Relaxed crystal structures

Li2PdTeO6 (R3), relaxed in r2SCAN:
{"group": "R3", "cell": {"a": 5.124, "c": 14.277}, "sites": [["Li", "3a", 0, 0, 0], ["Li", "3a", 0, 0, 0.2597], ["Pd", "3a", 0, 0, 0.4657], ["Te", "3a", 0, 0, 0.79], ["O", "9b", 0.0014, 0.6385, 0.0516], ["O", "9b", 0.0371, 0.3531, 0.5372]]}

CaMg2TeO6 (R3), relaxed in r2SCAN:
{"group": "R3", "cell": {"a": 5.378, "c": 13.509}, "sites": [["Ca", "3a", 0, 0, 0.311], ["Mg", "3a", 0, 0, 0.8347], ["Mg", "3a", 0, 0, 0.5485], ["Te", "3a", 0, 0, 0.0461], ["O", "9b", 0.0382, 0.3205, 0.1217], ["O", "9b", 0.6352, 0.9074, 0.6213]]}

Mg2BeTeO6 (Pnma), relaxed in r2SCAN:
{"group": "Pbnm", "cell": {"a": 4.598, "b": 9.954, "c": 8.713}, "sites": [["Mg", "8d", 0.9835, 0.6301, 0.4328], ["Te", "4c", 0.9759, 0.9025, 0.25], ["Be", "4c", 0.4185, 0.7199, 0.25], ["O", "4c", 0.7625, 0.7268, 0.25], ["O", "4c", 0.2885, 0.5641, 0.25], ["O", "8d", 0.2348, 0.7989, 0.1102], ["O", "8d", 0.7422, 0.9612, 0.0889]]}

MgBe2TeO6 (R-3), relaxed in r2SCAN:
{"group": "R-3", "cell": {"a": 4.81, "c": 14.268}, "sites": [["Mg", "3a", 0, 0, 0], ["Te", "3b", 0, 0, 0.5], ["Be", "6c", 0, 0, 0.2431], ["O", "18f", 0.313, -0.0191, 0.2454]]}

CaBe2TeO6 (R-3), relaxed in r2SCAN:
{"group": "R-3", "cell": {"a": 4.944, "c": 15.579}, "sites": [["Ca", "3a", 0, 0, 0], ["Te", "3b", 0, 0, 0.5], ["Be", "6c", 0, 0, 0.2311], ["O", "18f", 0.2893, -0.0415, 0.2385]]}

MgBe2TeO6 (Pc), relaxed in r2SCAN:
{"group": "Pn", "cell": {"a": 9.025, "b": 4.775, "c": 4.605, "beta": 90.1}, "sites": [["Te", "2a", 0.99, 0.7212, 0.52], ["Mg", "2a", 0.7027, 0.7836, 0.0212], ["Be", "2a", 0.0017, 0.0943, 0.09], ["Be", "2a", 0.1772, 0.5971, 0.0771], ["O", "2a", 0.1405, 0.892, 0.2544], ["O", "2a", 0.038, 0.411, 0.2438], ["O", "2a", 0.8699, 0.9219, 0.2475], ["O", "2a", 0.013, 0.0509, 0.7483], ["O", "2a", 0.1499, 0.5649, 0.74], ["O", "2a", 0.824, 0.5656, 0.7025]]}

SrBe2TeO6 (R-3), relaxed in r2SCAN:
{"group": "R-3", "cell": {"a": 5.015, "c": 16.445}, "sites": [["Sr", "3a", 0, 0, 0], ["Te", "3b", 0, 0, 0.5], ["Be", "6c", 0, 0, 0.2256], ["O", "18f", 0.2755, -0.0549, 0.2348]]}

Li2SiTeO6 (R3), relaxed in r2SCAN:
{"group": "R3", "cell": {"a": 4.892, "c": 14.239}, "sites": [["Li", "3a", 0, 0, 0], ["Li", "3a", 0, 0, 0.266], ["Si", "3a", 0, 0, 0.4681], ["Te", "3a", 0, 0, 0.7904], ["O", "9b", 0.0278, 0.6458, 0.0564], ["O", "9b", 0.0355, 0.3225, 0.535]]}

Li2SiTeO6 (C2), relaxed in r2SCAN:
{"group": "C2", "cell": {"a": 4.952, "b": 8.467, "c": 5.281, "beta": 113.65}, "sites": [["Si", "2a", 0, 0.1667, 0], ["Te", "2a", 0, 0.8279, 0], ["Li", "4c", 0.1664, 0.4996, 0.3644], ["O", "4c", 0.2158, 0.0058, 0.2204], ["O", "4c", 0.26, 0.3094, 0.209], ["O", "4c", 0.289, 0.6749, 0.2065]]}

Li2SiTeO6 (P-31c), relaxed in r2SCAN:
{"group": "P-31c", "cell": {"a": 4.891, "c": 9.445}, "sites": [["Li", "4f", "1/3", "2/3", 0.9529], ["Si", "2c", "1/3", "2/3", 0.25], ["Te", "2a", 0, 0, 0.25], ["O", "12i", 0.0487, 0.3552, 0.1407]]}

Li2GeTeO6 (P-31c), relaxed in r2SCAN:
{"group": "P-31c", "cell": {"a": 5.01, "c": 9.611}, "sites": [["Li", "4f", "1/3", "2/3", 0.9451], ["Ge", "2c", "1/3", "2/3", 0.25], ["Te", "2a", 0, 0, 0.25], ["O", "12i", 0.0382, 0.3402, 0.139]]}

Li2SiTeO6 (Pnn2), relaxed in r2SCAN:
{"group": "Pnn2", "cell": {"a": 4.881, "b": 4.735, "c": 8.042}, "sites": [["Li", "2a", 0, 0, 0.39], ["Li", "2b", 0, 0.5, 0.2719], ["Si", "2b", 0, 0.5, 0.6796], ["Te", "2a", 0, 0, 0.9899], ["O", "4c", 0.1943, 0.1984, 0.1681], ["O", "4c", 0.6655, 0.2033, 0.0126], ["O", "4c", 0.1463, 0.2623, 0.83]]}
